Relaxed structures from a DFT study of Ru(PhEt)(chd) adsorbed on Ru(0001) precovered with 5.0 O per nm²

They can include metastable forms and reference structures, such as a clean host or a free molecule. Learned potentials proposed many of the starting structures, and made any amorphous part.

A slab (C14H18O8Ru101), relaxed in rev-vdW-DF2 with the first 50 atoms held:
141
Lattice="13.5531 0 0 -6.7765 11.7373 0 0 0 27.5" pbc="T T F"
Ru 0 1.565 6
Ru 2.711 1.565 6
Ru 5.421 1.565 6
Ru 8.132 1.565 6
Ru 10.842 1.565 6
Ru -1.355 3.912 6
Ru 1.355 3.912 6
Ru 4.066 3.912 6
Ru 6.777 3.912 6
Ru 9.487 3.912 6
Ru -2.711 6.26 6
Ru 0 6.26 6
Ru 2.711 6.26 6
Ru 5.421 6.26 6
Ru 8.132 6.26 6
Ru -4.066 8.607 6
Ru -1.355 8.607 6
Ru 1.355 8.607 6
Ru 4.066 8.607 6
Ru 6.776 8.607 6
Ru -5.421 10.955 6
Ru -2.711 10.955 6
Ru 0 10.955 6
Ru 2.711 10.955 6
Ru 5.421 10.955 6
Ru 1.355 0.782 8.138
Ru 4.066 0.782 8.138
Ru 6.777 0.782 8.138
Ru 9.487 0.782 8.138
Ru 12.198 0.782 8.138
Ru 0 3.13 8.138
Ru 2.711 3.13 8.138
Ru 5.421 3.13 8.138
Ru 8.132 3.13 8.138
Ru 10.843 3.13 8.138
Ru -1.355 5.477 8.138
Ru 1.355 5.477 8.138
Ru 4.066 5.477 8.138
Ru 6.777 5.477 8.138
Ru 9.487 5.477 8.138
Ru -2.711 7.825 8.138
Ru 0 7.825 8.138
Ru 2.711 7.825 8.138
Ru 5.421 7.825 8.138
Ru 8.132 7.825 8.138
Ru -4.066 10.172 8.138
Ru -1.355 10.172 8.138
Ru 1.355 10.172 8.138
Ru 4.066 10.172 8.138
Ru 6.777 10.172 8.138
Ru 2.708 1.568 10.241
Ru 8.138 1.565 10.232
Ru -1.35 8.597 10.246
Ru 6.786 8.615 10.246
Ru 5.436 10.953 10.247
Ru -0.004 1.564 10.276
Ru 5.423 1.571 10.329
Ru 10.851 1.561 10.276
Ru -1.349 3.914 10.251
Ru 1.358 3.89 10.307
Ru 4.056 3.899 10.26
Ru 6.783 3.898 10.259
Ru 9.475 3.904 10.292
Ru -2.705 6.266 10.275
Ru -0.013 6.275 10.306
Ru 2.721 6.267 10.286
Ru 5.424 6.262 10.3
Ru 8.139 6.274 10.285
Ru -4.064 8.592 10.292
Ru 1.347 8.598 10.252
Ru 4.066 8.597 10.3
Ru -5.442 10.953 10.301
Ru -2.696 10.96 10.292
Ru -0.006 10.95 10.306
Ru 2.712 10.957 10.284
Ru 12.199 0.749 12.348
Ru 9.466 0.769 12.346
Ru 10.853 3.126 12.335
Ru 1.35 5.473 12.32
Ru 9.486 5.526 12.324
Ru -4.093 10.166 12.315
Ru 4.132 0.721 12.416
Ru 6.723 0.711 12.416
Ru 1.364 0.769 12.363
Ru -0.012 3.125 12.395
Ru 2.694 3.127 12.412
Ru 8.142 3.129 12.421
Ru 5.422 3.154 12.441
Ru -1.349 5.467 12.384
Ru 6.814 5.475 12.369
Ru 4.051 5.567 12.4
Ru -2.776 7.814 12.386
Ru -0.005 7.81 12.417
Ru 2.801 7.797 12.399
Ru 5.369 7.754 12.402
Ru 8.199 7.773 12.396
Ru 1.404 10.182 12.379
Ru 4.042 10.2 12.377
Ru -1.382 10.267 12.416
Ru 6.804 10.215 12.457
O 2.724 1.468 13.636
O 8.135 1.468 13.639
O 4.011 4.022 13.635
O 6.791 8.51 13.581
O 1.446 8.606 13.612
O -1.448 8.661 13.602
O 6.824 3.984 13.671
O 5.351 10.978 13.679
H 1.734 5.73 14.29
C -2.537 4.674 14.528
C 11.001 3.213 14.559
C -1.261 2.54 14.65
C -0.009 3.278 14.713
H 10.067 5.208 14.678
C -1.292 5.43 14.665
H 12.308 1.463 14.831
H 10.083 2.677 14.813
H -1.365 6.487 14.935
H 0.884 2.72 15
C -0.061 4.712 14.998
C 1.183 5.505 15.263
H 0.898 6.512 15.61
H 2.559 3.892 15.812
C 2.223 4.871 16.179
H 3.112 5.514 16.231
Ru -1.463 3.951 16.41
H 1.821 4.754 17.196
H -3.048 5.887 17.701
H 12.541 1.56 17.868
C -2.6 4.917 17.943
H 10.059 1.794 17.963
C 12.071 2.535 18.034
H 9.071 3.887 17.991
C -0.607 3.625 18.345
C -1.206 4.92 18.29
H -0.607 5.829 18.384
H 0.469 3.501 18.478
C 10.653 2.494 18.572
C 10.012 3.898 18.561
H 10.664 2.073 19.594
H 9.748 4.22 19.585

A slab (C14H18O8Ru101), relaxed in rev-vdW-DF2 with the first 50 atoms held:
141
Lattice="13.5531 0 0 -6.7765 11.7373 0 0 0 27.5" pbc="T T F"
Ru 0 1.565 6
Ru 2.711 1.565 6
Ru 5.421 1.565 6
Ru 8.132 1.565 6
Ru 10.842 1.565 6
Ru -1.355 3.912 6
Ru 1.355 3.912 6
Ru 4.066 3.912 6
Ru 6.777 3.912 6
Ru 9.487 3.912 6
Ru -2.711 6.26 6
Ru 0 6.26 6
Ru 2.711 6.26 6
Ru 5.421 6.26 6
Ru 8.132 6.26 6
Ru -4.066 8.607 6
Ru -1.355 8.607 6
Ru 1.355 8.607 6
Ru 4.066 8.607 6
Ru 6.776 8.607 6
Ru -5.421 10.955 6
Ru -2.711 10.955 6
Ru 0 10.955 6
Ru 2.711 10.955 6
Ru 5.421 10.955 6
Ru 1.355 0.782 8.138
Ru 4.066 0.782 8.138
Ru 6.777 0.782 8.138
Ru 9.487 0.782 8.138
Ru 12.198 0.782 8.138
Ru 0 3.13 8.138
Ru 2.711 3.13 8.138
Ru 5.421 3.13 8.138
Ru 8.132 3.13 8.138
Ru 10.843 3.13 8.138
Ru -1.355 5.477 8.138
Ru 1.355 5.477 8.138
Ru 4.066 5.477 8.138
Ru 6.777 5.477 8.138
Ru 9.487 5.477 8.138
Ru -2.711 7.825 8.138
Ru 0 7.825 8.138
Ru 2.711 7.825 8.138
Ru 5.421 7.825 8.138
Ru 8.132 7.825 8.138
Ru -4.066 10.172 8.138
Ru -1.355 10.172 8.138
Ru 1.355 10.172 8.138
Ru 4.066 10.172 8.138
Ru 6.777 10.172 8.138
Ru 2.708 1.573 10.245
Ru 8.129 1.561 10.225
Ru 4.056 3.905 10.249
Ru 8.142 6.268 10.247
Ru -1.347 8.6 10.246
Ru 5.435 10.955 10.248
Ru -0.002 1.566 10.277
Ru 5.425 1.556 10.307
Ru 10.846 1.564 10.284
Ru -1.345 3.916 10.251
Ru 1.363 3.892 10.309
Ru 6.778 3.902 10.286
Ru 9.49 3.915 10.284
Ru -2.708 6.253 10.276
Ru -0.013 6.275 10.307
Ru 2.727 6.267 10.291
Ru 5.419 6.254 10.3
Ru -4.075 8.589 10.299
Ru 1.345 8.596 10.251
Ru 4.061 8.605 10.301
Ru 6.792 8.614 10.262
Ru -5.439 10.952 10.298
Ru -2.702 10.957 10.293
Ru -0.006 10.959 10.307
Ru 2.708 10.961 10.286
Ru 12.196 0.763 12.344
Ru 10.865 3.142 12.34
Ru 1.354 5.476 12.325
Ru 9.472 5.482 12.343
Ru -4.101 10.149 12.323
Ru 4.131 0.71 12.417
Ru 6.713 0.743 12.411
Ru 1.369 0.768 12.36
Ru 9.473 0.764 12.361
Ru -0.004 3.128 12.396
Ru 2.698 3.124 12.421
Ru 8.11 3.121 12.36
Ru 5.452 3.163 12.376
Ru 6.801 5.43 12.376
Ru -1.352 5.468 12.39
Ru 4.086 5.56 12.397
Ru -2.718 7.838 12.361
Ru -0.012 7.812 12.421
Ru 2.799 7.794 12.398
Ru 5.346 7.778 12.408
Ru 1.4 10.175 12.377
Ru 4.038 10.214 12.375
Ru -1.383 10.264 12.419
Ru 8.18 7.827 12.465
Ru 6.806 10.208 12.464
O 2.731 1.468 13.636
O 8.115 1.552 13.619
O 4.11 3.988 13.613
O 1.445 8.595 13.613
O 6.707 8.563 13.616
O -1.431 8.671 13.631
O 8.142 6.179 13.673
O 5.361 10.999 13.672
H 1.789 5.725 14.263
C -1.213 2.537 14.642
C 11.048 3.214 14.588
C -2.494 4.67 14.634
C 0.042 3.272 14.703
C -1.248 5.421 14.702
H 12.358 1.458 14.809
H 10.135 2.666 14.836
H 10.119 5.2 14.8
H 0.938 2.71 14.974
C -0.005 4.704 14.994
H -1.307 6.479 14.973
C 1.242 5.498 15.24
H 0.962 6.505 15.59
H 2.615 3.879 15.779
C 2.292 4.864 16.144
H 3.185 5.503 16.179
Ru -1.367 3.909 16.434
H 1.902 4.756 17.166
H -0.812 1.507 17.833
H -2.98 5.774 17.803
H 10.257 1.665 17.98
C -1.307 2.464 18.028
C -2.498 4.813 18.013
H 9.206 3.726 18.079
C -0.46 3.573 18.348
C -1.098 4.849 18.332
H -0.524 5.774 18.432
H 0.622 3.479 18.457
C 10.841 2.368 18.594
C 10.159 3.752 18.627
H 10.886 1.924 19.605
H 9.909 4.043 19.664

A slab (C14H18O8Ru101), relaxed in rev-vdW-DF2 with the first 50 atoms held:
141
Lattice="13.5531 0 0 -6.7765 11.7373 0 0 0 27.5" pbc="T T F"
Ru 0 1.565 6
Ru 2.711 1.565 6
Ru 5.421 1.565 6
Ru 8.132 1.565 6
Ru 10.842 1.565 6
Ru -1.355 3.912 6
Ru 1.355 3.912 6
Ru 4.066 3.912 6
Ru 6.777 3.912 6
Ru 9.487 3.912 6
Ru -2.711 6.26 6
Ru 0 6.26 6
Ru 2.711 6.26 6
Ru 5.421 6.26 6
Ru 8.132 6.26 6
Ru -4.066 8.607 6
Ru -1.355 8.607 6
Ru 1.355 8.607 6
Ru 4.066 8.607 6
Ru 6.776 8.607 6
Ru -5.421 10.955 6
Ru -2.711 10.955 6
Ru 0 10.955 6
Ru 2.711 10.955 6
Ru 5.421 10.955 6
Ru 1.355 0.782 8.138
Ru 4.066 0.782 8.138
Ru 6.777 0.782 8.138
Ru 9.487 0.782 8.138
Ru 12.198 0.782 8.138
Ru 0 3.13 8.138
Ru 2.711 3.13 8.138
Ru 5.421 3.13 8.138
Ru 8.132 3.13 8.138
Ru 10.843 3.13 8.138
Ru -1.355 5.477 8.138
Ru 1.355 5.477 8.138
Ru 4.066 5.477 8.138
Ru 6.777 5.477 8.138
Ru 9.487 5.477 8.138
Ru -2.711 7.825 8.138
Ru 0 7.825 8.138
Ru 2.711 7.825 8.138
Ru 5.421 7.825 8.138
Ru 8.132 7.825 8.138
Ru -4.066 10.172 8.138
Ru -1.355 10.172 8.138
Ru 1.355 10.172 8.138
Ru 4.066 10.172 8.138
Ru 6.777 10.172 8.138
Ru 10.856 1.568 10.247
Ru 1.352 3.919 10.241
Ru 6.775 3.909 10.23
Ru -2.707 6.258 10.248
Ru 2.702 6.255 10.248
Ru 6.788 8.614 10.246
Ru -2.704 10.947 10.243
Ru -0.008 10.944 10.249
Ru -0.021 1.563 10.3
Ru 2.719 1.567 10.29
Ru 5.414 1.569 10.304
Ru 8.133 1.577 10.29
Ru -1.362 3.906 10.285
Ru 4.068 3.904 10.305
Ru 9.491 3.916 10.295
Ru 0.014 6.243 10.298
Ru 5.429 6.251 10.291
Ru 8.139 6.26 10.292
Ru -4.071 8.599 10.282
Ru -1.361 8.628 10.296
Ru 1.371 8.615 10.296
Ru 4.061 8.6 10.303
Ru -5.431 10.933 10.3
Ru 2.703 10.95 10.305
Ru 5.436 10.961 10.266
Ru 1.321 0.759 12.323
Ru 9.514 5.494 12.346
Ru -0.012 7.819 12.332
Ru 6.82 0.788 12.373
Ru 9.456 0.822 12.378
Ru 4.034 0.872 12.416
Ru 0.005 3.114 12.362
Ru 2.773 3.056 12.413
Ru 5.341 3.082 12.401
Ru 8.131 3.112 12.373
Ru 10.83 3.152 12.374
Ru -1.367 5.466 12.362
Ru 1.351 5.475 12.41
Ru 4.095 5.512 12.375
Ru 6.762 5.48 12.374
Ru -2.716 7.808 12.356
Ru 5.443 7.776 12.378
Ru 8.146 7.802 12.369
Ru 2.724 7.908 12.407
Ru 1.439 10.137 12.408
Ru 3.99 10.126 12.411
Ru -4.078 10.178 12.361
Ru -1.361 10.167 12.411
Ru 12.233 0.814 12.464
Ru 6.824 10.182 12.466
O 1.372 3.818 13.626
O 6.73 3.885 13.592
O 2.751 6.334 13.618
O 5.345 10.907 13.623
O -2.785 11.011 13.625
O 0.088 10.95 13.614
O 10.785 1.63 13.652
O 6.807 8.519 13.655
C -1.225 7.146 14.538
H -0.286 7.75 14.5
C -1.148 5.703 14.696
C -2.511 7.824 14.673
H -0.173 5.224 14.809
H -2.536 8.909 14.794
H 8.492 4.086 15.065
C -2.327 4.999 15.13
C -3.674 7.049 15.065
C 9.944 5.638 15.284
H 8.949 7.586 15.256
H -2.239 3.936 15.367
H 7.133 6.191 15.377
C 8.784 4.831 15.823
C 7.559 5.641 16.231
Ru -2.052 6.679 16.545
H 6.775 4.97 16.607
H 9.157 4.247 16.683
H 7.798 6.369 17.022
H -3.048 8.981 17.836
H -0.529 8.687 17.898
H 0.289 6.259 18.142
C -1.217 7.869 18.121
C -2.647 8.008 18.142
H -1.514 4.503 18.284
C -0.764 6.524 18.262
C -1.812 5.553 18.384
H 9.023 7.333 18.928
H 9.725 5.127 18.975
C -3.462 7.269 19.188
C -3.011 5.801 19.279
H -3.353 7.779 20.163
H -2.76 5.524 20.319

A slab (C14H18O8Ru101), relaxed in rev-vdW-DF2 with the first 50 atoms held:
141
Lattice="13.5531 0 0 -6.7765 11.7373 0 0 0 27.5" pbc="T T F"
Ru 0 1.565 6
Ru 2.711 1.565 6
Ru 5.421 1.565 6
Ru 8.132 1.565 6
Ru 10.842 1.565 6
Ru -1.355 3.912 6
Ru 1.355 3.912 6
Ru 4.066 3.912 6
Ru 6.777 3.912 6
Ru 9.487 3.912 6
Ru -2.711 6.26 6
Ru 0 6.26 6
Ru 2.711 6.26 6
Ru 5.421 6.26 6
Ru 8.132 6.26 6
Ru -4.066 8.607 6
Ru -1.355 8.607 6
Ru 1.355 8.607 6
Ru 4.066 8.607 6
Ru 6.776 8.607 6
Ru -5.421 10.955 6
Ru -2.711 10.955 6
Ru 0 10.955 6
Ru 2.711 10.955 6
Ru 5.421 10.955 6
Ru 1.355 0.782 8.138
Ru 4.066 0.782 8.138
Ru 6.777 0.782 8.138
Ru 9.487 0.782 8.138
Ru 12.198 0.782 8.138
Ru 0 3.13 8.138
Ru 2.711 3.13 8.138
Ru 5.421 3.13 8.138
Ru 8.132 3.13 8.138
Ru 10.843 3.13 8.138
Ru -1.355 5.477 8.138
Ru 1.355 5.477 8.138
Ru 4.066 5.477 8.138
Ru 6.777 5.477 8.138
Ru 9.487 5.477 8.138
Ru -2.711 7.825 8.138
Ru 0 7.825 8.138
Ru 2.711 7.825 8.138
Ru 5.421 7.825 8.138
Ru 8.132 7.825 8.138
Ru -4.066 10.172 8.138
Ru -1.355 10.172 8.138
Ru 1.355 10.172 8.138
Ru 4.066 10.172 8.138
Ru 6.777 10.172 8.138
Ru 4.071 3.903 10.249
Ru 9.492 3.899 10.249
Ru 0.004 6.266 10.229
Ru -2.712 10.959 10.237
Ru 2.712 10.954 10.234
Ru 0 1.563 10.265
Ru 2.709 1.567 10.272
Ru 5.414 1.585 10.294
Ru 8.142 1.578 10.298
Ru 10.849 1.569 10.286
Ru -1.347 3.905 10.299
Ru 1.354 3.91 10.295
Ru 6.774 3.904 10.265
Ru 2.708 6.246 10.283
Ru -2.699 6.256 10.28
Ru 5.414 6.267 10.303
Ru 8.138 6.277 10.314
Ru -4.069 8.608 10.254
Ru -1.346 8.605 10.306
Ru 1.341 8.622 10.293
Ru 4.084 8.617 10.287
Ru 6.783 8.603 10.252
Ru 0.01 10.944 10.293
Ru -5.41 10.951 10.3
Ru 5.418 10.963 10.286
Ru 4.088 0.791 12.35
Ru 6.773 0.826 12.324
Ru 2.707 3.136 12.346
Ru 2.769 7.802 12.323
Ru 6.75 10.179 12.339
Ru 1.34 0.785 12.388
Ru 9.47 0.804 12.367
Ru 12.222 0.816 12.426
Ru 0.024 3.108 12.387
Ru 10.856 3.123 12.355
Ru -1.36 5.502 12.364
Ru 1.368 5.485 12.364
Ru 6.782 5.525 12.388
Ru 9.533 5.51 12.377
Ru 4.023 5.571 12.406
Ru -2.74 7.793 12.374
Ru 5.341 7.783 12.409
Ru -0.005 7.921 12.408
Ru 1.281 10.134 12.415
Ru -4.034 10.188 12.421
Ru -1.256 10.162 12.411
Ru 4.056 10.173 12.359
Ru 5.418 3.091 12.458
Ru 8.138 3.086 12.452
Ru 8.143 7.771 12.453
O 9.555 3.944 13.628
O 3.98 3.969 13.623
O 6.779 3.988 13.636
O 0.015 6.309 13.589
O 6.679 8.63 13.612
O 2.68 10.95 13.597
O -2.597 11.016 13.632
O -4.026 8.585 13.674
C 12.863 0.232 14.64
C 0.781 0.274 14.57
C 1.423 1.577 14.649
H -2.062 4.427 14.748
C 12.08 1.456 14.773
H 2.494 1.636 14.85
C 0.624 2.799 14.797
H 5.603 11.011 14.838
H -5.428 11.104 14.784
H 11.026 1.357 15.038
C -0.797 2.717 15.081
H 1.163 3.708 15.068
C -1.575 3.908 15.593
H -0.052 5.467 15.732
H 11.146 3.515 16.203
Ru 0.101 1.289 16.45
C -0.764 4.937 16.378
H -1.443 5.696 16.793
H -0.21 4.478 17.208
H 5.697 10.718 17.583
H -5.451 10.135 17.733
H 2.902 0.085 17.893
C 6.433 11.475 17.876
H 2.173 2.463 17.98
C 1.446 1.649 18.087
C 12.695 0.99 18.347
C -5.805 10.931 18.405
C 2.026 0.314 18.52
H 11.631 1.192 18.486
C 0.115 2.023 18.469
H -0.177 3.043 18.721
H -5.978 10.449 19.385
H 2.404 0.397 19.555

A slab (C14H18O8Ru101), relaxed in rev-vdW-DF2 with the first 50 atoms held:
141
Lattice="13.5531 0 0 -6.7765 11.7373 0 0 0 27.5" pbc="T T F"
Ru 0 1.565 6
Ru 2.711 1.565 6
Ru 5.421 1.565 6
Ru 8.132 1.565 6
Ru 10.842 1.565 6
Ru -1.355 3.912 6
Ru 1.355 3.912 6
Ru 4.066 3.912 6
Ru 6.777 3.912 6
Ru 9.487 3.912 6
Ru -2.711 6.26 6
Ru 0 6.26 6
Ru 2.711 6.26 6
Ru 5.421 6.26 6
Ru 8.132 6.26 6
Ru -4.066 8.607 6
Ru -1.355 8.607 6
Ru 1.355 8.607 6
Ru 4.066 8.607 6
Ru 6.776 8.607 6
Ru -5.421 10.955 6
Ru -2.711 10.955 6
Ru 0 10.955 6
Ru 2.711 10.955 6
Ru 5.421 10.955 6
Ru 1.355 0.782 8.138
Ru 4.066 0.782 8.138
Ru 6.777 0.782 8.138
Ru 9.487 0.782 8.138
Ru 12.198 0.782 8.138
Ru 0 3.13 8.138
Ru 2.711 3.13 8.138
Ru 5.421 3.13 8.138
Ru 8.132 3.13 8.138
Ru 10.843 3.13 8.138
Ru -1.355 5.477 8.138
Ru 1.355 5.477 8.138
Ru 4.066 5.477 8.138
Ru 6.777 5.477 8.138
Ru 9.487 5.477 8.138
Ru -2.711 7.825 8.138
Ru 0 7.825 8.138
Ru 2.711 7.825 8.138
Ru 5.421 7.825 8.138
Ru 8.132 7.825 8.138
Ru -4.066 10.172 8.138
Ru -1.355 10.172 8.138
Ru 1.355 10.172 8.138
Ru 4.066 10.172 8.138
Ru 6.777 10.172 8.138
Ru 0.006 1.563 10.24
Ru 8.146 6.247 10.244
Ru -2.708 10.957 10.235
Ru 2.717 1.542 10.306
Ru 5.422 1.55 10.266
Ru 10.85 1.543 10.296
Ru 8.132 1.556 10.252
Ru -1.332 3.919 10.293
Ru 1.34 3.922 10.295
Ru 4.076 3.924 10.28
Ru 6.775 3.92 10.299
Ru 9.485 3.937 10.302
Ru -2.717 6.248 10.258
Ru 0.003 6.248 10.296
Ru 2.709 6.275 10.255
Ru 5.428 6.253 10.305
Ru -4.066 8.608 10.306
Ru -1.359 8.619 10.283
Ru 1.378 8.596 10.291
Ru 4.054 8.604 10.253
Ru 6.783 8.592 10.28
Ru -5.405 10.961 10.286
Ru -0.012 10.974 10.31
Ru 2.724 10.961 10.29
Ru 5.412 10.964 10.295
Ru 2.725 3.11 12.313
Ru 10.841 3.148 12.318
Ru 0.009 7.883 12.331
Ru 6.84 10.138 12.323
Ru 12.129 0.737 12.407
Ru 1.39 0.766 12.382
Ru 4.016 0.794 12.435
Ru 6.798 0.783 12.432
Ru 9.575 0.751 12.403
Ru 0.008 3.215 12.403
Ru 5.401 3.223 12.4
Ru 8.173 3.16 12.375
Ru -1.269 5.429 12.41
Ru 1.294 5.43 12.406
Ru 4.137 5.41 12.406
Ru 6.71 5.442 12.404
Ru -2.683 7.842 12.375
Ru 2.684 7.834 12.43
Ru 5.456 7.837 12.371
Ru 8.098 7.908 12.402
Ru -4.132 10.12 12.403
Ru -1.306 10.103 12.396
Ru 1.304 10.155 12.354
Ru 4.081 10.257 12.401
Ru 9.477 5.424 12.45
O -0.016 1.572 13.552
O 8.251 1.593 13.62
O 5.402 1.661 13.616
O 2.711 6.153 13.589
O -2.623 6.278 13.595
O 8.041 6.311 13.6
O 4.135 8.671 13.597
O -2.716 10.835 13.601
H 0.988 10.295 14.365
H -0.161 8.343 14.787
H 2.501 9.517 14.994
C 1.454 9.742 15.252
H 4.755 0.515 15.384
H 1.288 7.578 15.472
C 0.648 8.477 15.546
H 6.836 1.942 15.793
H 4.661 3.213 15.904
H 6.057 4.279 16.172
H -3.254 10.257 16.222
H 1.817 11.713 16.191
C 4.803 0.255 16.439
C 1.398 10.724 16.405
C 5.49 3.436 16.593
C 6.396 2.209 16.767
C 0.009 8.566 16.921
C -2.674 10.863 16.919
H -0.73 7.789 17.137
C 5.641 1.023 17.309
H 7.232 2.449 17.444
Ru -0.505 10.619 17.427
H 5.058 3.755 17.554
C 1.566 10.211 17.739
C 0.803 9.037 18.023
C -2.559 10.481 18.286
H 2.141 10.725 18.513
H -3.059 9.582 18.647
C 5.713 0.66 18.682
H 0.758 8.612 19.028
C -1.753 11.253 19.166
H 6.356 1.233 19.353
H -1.648 10.954 20.21
